Cubic MgHf3N from first principles

This crystal was modelled from MgZr3N (Pm-3m; itself a constructed crystal) by replacing Zr by Hf.

VASP relaxed the cell in r2SCAN, with PBE PAW potentials (N, Mg, Hf_pv), a 520 eV cutoff, Gaussian smearing of 0.1 eV. A copy was also relaxed with PBEsol (VASP).

Computing times, on virtual CPUs of a shared Intel Xeon server
Method | k-points | One run
r2SCAN (VASP) | 8×8×8 | 2.3 min on 1 CPU
PBEsol (VASP) | 8×8×8 | 38 s on 1 CPU
LAK (VASP) | 8×8×8 | 2.5 min on 1 CPU
mBEEF (VASP) | 8×8×8 | 85 s on 1 CPU
HSE06 (VASP) | 8×8×8 | 6.9 min on 16 CPUs
One run is the wall time to compute the 5-atom cell from scratch, at fixed geometry with those k-points, plus any analysis of its bands, orbitals and charges, which differs between methods. HSE06 (VASP) takes its exact exchange from every second k-point along each axis.

The thermal expansion is from quasi-harmonic theory to first order, for the perfect crystal. Against 74 measured crystals, r2SCAN's mean coefficient was typically 10% off, and one time in ten 30% or more. PBEsol's was no worse, at 9% and 21%. The phonons were computed in supercells, with k-meshes of their own and a smearing of 0.3 eV. The learned potential's expansion is only a rough guide: typically 10% off PBEsol's, and at times a third or more. A metal's electrons add a small part, which the learned potential leaves out. The heat capacity is that of harmonic phonons and any free electrons at the static lattice, with the work of expansion. Against 65 measured crystals, the heat capacity in r2SCAN or PBEsol was typically 1.5% off, and one time in ten 5% or more.

The crystal is cubic (Pm-3m). Its primitive cell in POSCAR format:
MgHf3N
1.0
4.442 0 0
0 4.442 0
0 0 4.442
N Mg Hf
1 1 3
Direct
0.5 0.5 0.5
0 0 0
0 0.5 0.5
0.5 0 0.5
0.5 0.5 0

Formation energy (eV/atom): r2SCAN gives −0.740, PBEsol gives −0.752
Volume per atom (Å³): r2SCAN gives 17.53, PBEsol gives 17.26
Mean linear thermal expansion coefficient at 300 K (10⁻⁶/K): r2SCAN gives 7.17, PBEsol gives 6.82
Heat capacity at constant pressure at 300 K (J/(K·mol of atoms)): r2SCAN gives 22.6, PBEsol gives 22.4

It has no band gap in r2SCAN, and the states at the Fermi level are mainly Hf d. It has none in HSE06 either.

At 0 K, r2SCAN finds no imaginary vibration at the zone centre.